Relaxed surfaces of Fe4Ni5Al10 (I4/m)

Miller indices refer to the conventional cell with roughly a = 9.1 Å, c = 5.7 Å. A slab's termination, or an adsorbate's site, needn't be the most stable one. Unless it was free, the lattice is the bulk crystal's, which may come from another functional.

A (120) slab (60 Al, 24 Fe and 30 Ni atoms), relaxed in r2SCAN:
114
Lattice="5.7332 0 0 0 20.1768 0 0 0 24.3123" pbc="T T F"
Al 1.527 6.016 7.027
Al 4.206 6.016 7.027
Al 1.46 10.059 7.03
Al 4.273 10.059 7.03
Fe 0 12.125 6.976
Al 1.52 14.147 7.029
Al 4.213 14.147 7.029
Fe 0 16.202 6.951
Al 1.417 18.253 7.041
Al 4.316 18.253 7.041
Al 1.39 1.99 7.071
Al 4.343 1.99 7.071
Fe 0 7.979 7.135
Ni 2.867 8.068 7.145
Fe 0 4.05 7.183
Ni 2.867 3.969 7.188
Ni 2.867 12.073 7.228
Ni 2.867 16.214 7.227
Ni 2.867 0.042 7.318
Ni 0 14.148 9.043
Al 1.327 0.016 9.108
Al 4.406 0.016 9.108
Fe 2.867 1.986 9.113
Ni 0 6.051 9.106
Al 1.483 8.028 9.112
Al 4.25 8.028 9.112
Ni 0 10.051 9.084
Al 1.428 16.128 9.143
Al 4.305 16.128 9.143
Fe 2.867 18.219 9.106
Ni 0 2.082 9.188
Al 1.479 4.077 9.157
Al 4.254 4.077 9.157
Fe 2.867 10.114 9.173
Al 1.376 12.109 9.161
Al 4.357 12.109 9.161
Fe 2.867 14.082 9.158
Ni 0 18.115 9.169
Ni 2.867 0.024 11.068
Fe 0 4.081 11.145
Al 1.47 6.064 11.121
Al 4.263 6.064 11.121
Fe 0 8.064 11.086
Ni 2.867 8.134 11.129
Ni 2.867 12.091 11.132
Al 1.397 14.096 11.135
Al 4.336 14.096 11.135
Ni 2.867 16.114 11.126
Al 1.408 2.014 11.183
Al 4.326 2.014 11.183
Ni 2.867 3.996 11.182
Al 1.362 10.13 11.162
Al 4.371 10.13 11.162
Fe 0 16.141 11.179
Al 1.461 18.145 11.187
Al 4.272 18.145 11.187
Fe 0 20.131 11.176
Ni 0 6.092 13.13
Al 1.459 8.074 13.129
Al 4.274 8.074 13.129
Fe 2.867 10.135 13.137
Al 1.405 12.12 13.126
Al 4.328 12.12 13.126
Fe 2.867 14.124 13.134
Ni 0 1.954 13.182
Fe 2.867 2.025 13.226
Al 1.397 4.024 13.191
Al 4.337 4.024 13.191
Fe 2.867 6.007 13.166
Ni 0 10.065 13.244
Ni 0 14.151 13.186
Al 1.47 16.17 13.177
Al 4.264 16.17 13.177
Ni 0 18.174 13.181
Al 1.505 20.136 13.15
Al 4.228 20.136 13.15
Ni 2.867 8.006 15.124
Ni 2.867 12.15 15.143
Fe 0 20.151 15.139
Ni 2.867 0.038 15.228
Al 1.383 2.061 15.2
Al 4.35 2.061 15.2
Ni 2.867 4.037 15.206
Al 1.387 6.01 15.155
Al 4.346 6.01 15.155
Fe 0 8.102 15.199
Al 1.539 10.072 15.204
Al 4.194 10.072 15.204
Fe 0 12.046 15.206
Al 1.438 14.137 15.169
Al 4.295 14.137 15.169
Fe 0 16.184 15.155
Al 1.491 18.157 15.152
Al 4.242 18.157 15.152
Ni 2.867 16.118 15.27
Ni 0 10.047 16.994
Fe 2.867 6.039 17.129
Ni 0 6.119 17.124
Ni 0 14.05 17.086
Ni 0 18.192 17.084
Ni 0 2.021 17.167
Fe 2.867 2.109 17.178
Al 1.477 8.098 17.241
Al 4.257 8.098 17.241
Al 1.407 0.029 17.282
Al 4.327 0.029 17.282
Al 1.339 4.073 17.285
Al 4.394 4.073 17.285
Al 1.449 12.012 17.272
Al 4.284 12.012 17.272
Al 1.347 16.118 17.283
Al 4.386 16.118 17.283
Fe 2.867 18.141 17.337
Fe 2.867 14.063 17.361

A (101) slab (60 Al, 24 Fe and 30 Ni atoms), relaxed in r2SCAN:
114
Lattice="9.0233 0 0 0 10.6906 0 0 0 28.2167" pbc="T T F"
Al 8.148 2.319 7.084
Al 3.637 7.664 7.084
Al 1.869 1.479 7.544
Ni 7.361 4.51 7.546
Al 6.38 6.824 7.544
Ni 2.849 9.855 7.546
Fe 0.917 3.755 7.771
Fe 5.429 9.1 7.771
Al 4.52 0.788 7.948
Al 0.008 6.133 7.948
Ni 3.55 3.017 8.383
Al 2.718 5.333 8.444
Ni 8.062 8.362 8.383
Al 7.23 10.678 8.444
Fe 6.311 2.318 8.675
Fe 1.799 7.664 8.675
Al 5.359 4.575 8.896
Al 0.847 9.92 8.896
Ni 9.014 1.532 9.252
Ni 4.502 6.877 9.252
Al 8.161 3.798 9.662
Al 3.65 9.143 9.662
Fe 2.674 0.728 9.764
Fe 7.186 6.074 9.764
Al 1.8 3.053 10.058
Al 6.312 8.398 10.058
Ni 5.445 0.044 10.172
Ni 0.933 5.39 10.172
Al 4.504 2.297 10.478
Al 9.015 7.643 10.478
Fe 3.607 4.634 10.69
Fe 8.118 9.979 10.69
Al 7.232 1.558 10.996
Al 2.72 6.903 10.996
Ni 6.268 3.842 11.178
Ni 1.757 9.187 11.178
Al 0.881 0.81 11.462
Al 5.393 6.155 11.462
Al 8.147 5.333 11.918
Al 3.635 10.679 11.918
Ni 2.744 2.287 12.19
Ni 7.256 7.632 12.19
Al 1.79 4.57 12.383
Al 6.302 9.915 12.383
Fe 5.424 1.52 12.68
Fe 0.912 6.866 12.68
Al 4.51 3.843 12.896
Al 9.022 9.188 12.896
Ni 8.099 0.752 13.165
Ni 3.588 6.098 13.165
Al 7.235 3.079 13.336
Al 2.723 8.424 13.336
Fe 1.843 0.041 13.617
Fe 6.354 5.386 13.617
Al 0.88 2.316 13.817
Al 5.392 7.661 13.817
Ni 0 4.612 14.108
Ni 4.512 9.957 14.108
Al 3.631 1.563 14.399
Al 8.143 6.908 14.399
Fe 2.669 3.837 14.599
Fe 7.181 9.183 14.599
Al 6.3 0.8 14.881
Al 1.789 6.145 14.881
Ni 5.436 3.126 15.052
Ni 0.924 8.471 15.052
Al 0.002 0.036 15.321
Al 4.513 5.381 15.321
Fe 8.111 2.358 15.536
Fe 3.599 7.703 15.536
Al 7.233 4.654 15.833
Al 2.722 9.999 15.833
Ni 1.767 1.592 16.027
Ni 6.279 6.937 16.027
Al 0.876 3.89 16.299
Al 5.388 9.236 16.299
Al 3.63 3.068 16.754
Al 8.142 8.414 16.754
Ni 7.267 0.037 17.039
Ni 2.755 5.382 17.039
Al 6.303 2.321 17.221
Al 1.792 7.666 17.221
Fe 5.417 4.59 17.527
Fe 0.905 9.935 17.527
Al 0.008 1.581 17.739
Al 4.52 6.927 17.739
Ni 8.09 3.834 18.045
Ni 3.579 9.179 18.045
Al 2.712 0.825 18.159
Al 7.223 6.171 18.159
Fe 1.838 3.15 18.453
Fe 6.349 8.496 18.453
Al 5.374 0.081 18.554
Al 0.862 5.426 18.554
Ni 4.521 2.347 18.965
Ni 0.009 7.692 18.965
Al 3.665 4.649 19.32
Al 8.176 9.994 19.32
Fe 7.224 1.56 19.541
Fe 2.713 6.905 19.541
Ni 0.961 0.862 19.834
Al 6.305 3.891 19.773
Ni 5.473 6.207 19.834
Al 1.794 9.237 19.773
Al 9.015 3.09 20.269
Al 4.503 8.436 20.269
Fe 3.594 0.124 20.445
Fe 8.106 5.469 20.445
Al 2.643 2.4 20.672
Ni 1.662 4.714 20.67
Al 7.155 7.745 20.672
Ni 6.174 10.059 20.67
Al 5.387 1.56 21.132
Al 0.875 6.905 21.132

A (110) slab (40 Al, 16 Fe and 20 Ni atoms), relaxed in r2SCAN:
76
Lattice="5.7332 0 0 0 12.7609 0 0 0 26.9009" pbc="T T F"
Ni 2.867 12.743 7.313
Al 1.416 10.849 7.678
Al 4.317 10.849 7.678
Al 1.452 4.369 7.752
Al 4.281 4.369 7.752
Fe 2.867 2.397 8.073
Fe 0 8.919 8.167
Ni 0 2.599 8.415
Ni 2.867 9.018 8.454
Al 1.51 7.052 8.899
Al 4.223 7.052 8.899
Al 1.319 0.644 8.954
Al 4.415 0.644 8.954
Fe 0 5.208 9.495
Ni 2.867 5.107 9.61
Fe 2.867 11.545 9.602
Ni 0 11.463 9.683
Al 1.428 3.197 10.266
Al 4.305 3.197 10.266
Al 1.423 9.578 10.288
Al 4.31 9.578 10.288
Ni 2.867 1.274 10.819
Ni 0 7.662 10.81
Fe 0 1.248 10.943
Fe 2.867 7.622 10.923
Al 1.394 5.738 11.532
Al 4.339 5.738 11.532
Al 1.453 12.125 11.585
Al 4.28 12.125 11.585
Ni 0 3.791 12.165
Fe 2.867 3.846 12.198
Fe 0 10.217 12.223
Ni 2.867 10.183 12.175
Al 1.476 1.885 12.816
Al 4.258 1.885 12.816
Al 1.398 8.261 12.798
Al 4.336 8.261 12.798
Ni 2.867 6.373 13.429
Ni 0 0.008 13.472
Al 1.391 4.495 14.085
Al 4.342 4.495 14.085
Al 1.469 10.88 14.103
Al 4.264 10.88 14.103
Fe 0 2.535 14.703
Ni 2.867 2.589 14.736
Fe 2.867 8.925 14.678
Ni 0 8.959 14.726
Al 1.413 7.016 15.316
Al 4.32 7.016 15.316
Al 1.473 0.642 15.369
Al 4.26 0.642 15.369
Fe 2.867 5.132 15.958
Fe 0 11.52 15.978
Ni 0 5.107 16.081
Ni 2.867 11.48 16.091
Al 1.439 3.184 16.635
Al 4.294 3.184 16.635
Al 1.443 9.563 16.613
Al 4.29 9.563 16.613
Ni 2.867 7.678 17.218
Ni 0 1.273 17.291
Fe 0 7.597 17.299
Fe 2.867 1.172 17.405
Al 1.548 5.736 17.946
Al 4.185 5.736 17.946
Al 1.356 12.09 18.002
Al 4.377 12.09 18.002
Ni 0 10.124 18.446
Ni 2.867 3.782 18.486
Fe 2.867 10.222 18.734
Fe 0 3.983 18.827
Al 1.414 2.012 19.148
Al 4.319 2.012 19.148
Al 1.451 8.292 19.223
Al 4.282 8.292 19.223
Ni 0 6.399 19.587

A (100) slab (40 Al, 16 Fe and 20 Ni atoms, net moment 1.9 μB), relaxed in r2SCAN with the first 38 atoms held:
76
Lattice="5.7332 0 0 0 9.0233 0 0 0 31.3056" pbc="T T F"
Al 1.397 1.787 11.582
Al 4.337 1.787 11.582
Ni 0 6.277 11.626
Fe 2.867 6.355 11.62
Fe 0 3.593 12.544
Ni 2.867 3.586 12.466
Al 1.397 8.142 12.488
Al 4.337 8.142 12.488
Ni 0 0.926 13.447
Fe 2.867 0.919 13.369
Al 1.47 5.393 13.425
Al 4.263 5.393 13.425
Al 1.47 2.724 14.331
Al 4.263 2.724 14.331
Fe 0 7.18 14.293
Ni 2.867 7.258 14.287
Al 1.433 0 15.212
Al 4.3 0 15.212
Ni 0 4.512 15.212
Fe 0 1.843 16.131
Ni 2.867 1.766 16.138
Al 1.47 6.299 16.093
Al 4.263 6.299 16.093
Al 1.47 3.631 17
Al 4.263 3.631 17
Ni 0 8.098 16.978
Fe 2.867 8.104 17.055
Al 1.397 0.881 17.937
Al 4.337 0.881 17.937
Fe 0 5.431 17.881
Ni 2.867 5.437 17.958
Ni 0 2.746 18.798
Fe 2.867 2.668 18.805
Al 1.397 7.236 18.843
Al 4.337 7.236 18.843
Ni 2.867 0 19.724
Al 1.433 4.512 19.724
Al 4.3 4.512 19.724
Fe 0 1.452 7.008
Al 1.44 6.394 7.143
Al 4.294 6.394 7.143
Ni 2.867 1.726 7.267
Fe 2.867 8.301 7.776
Al 1.399 3.544 7.901
Al 4.335 3.544 7.901
Ni 0 8.124 7.971
Fe 0 5.396 8.792
Ni 2.867 5.383 8.843
Al 1.369 0.871 9.002
Al 4.364 0.871 9.002
Fe 2.867 2.672 9.777
Ni 0 2.76 9.801
Al 1.411 7.217 9.802
Al 4.322 7.217 9.802
Al 1.436 4.52 10.681
Al 4.298 4.52 10.681
Ni 2.867 8.994 10.704
Al 1.414 1.783 20.616
Al 4.32 1.783 20.616
Fe 2.867 6.349 20.621
Ni 0 6.285 20.679
Fe 0 3.611 21.548
Ni 2.867 3.579 21.499
Al 1.42 8.14 21.507
Al 4.313 8.14 21.507
Ni 0 0.903 22.466
Fe 2.867 0.975 22.523
Al 1.526 5.413 22.456
Al 4.207 5.413 22.456
Ni 2.867 7.274 23.276
Al 1.424 2.742 23.355
Al 4.309 2.742 23.355
Fe 0 7.075 23.527
Ni 0 4.574 24.025
Al 1.442 8.955 24.169
Al 4.291 8.955 24.169
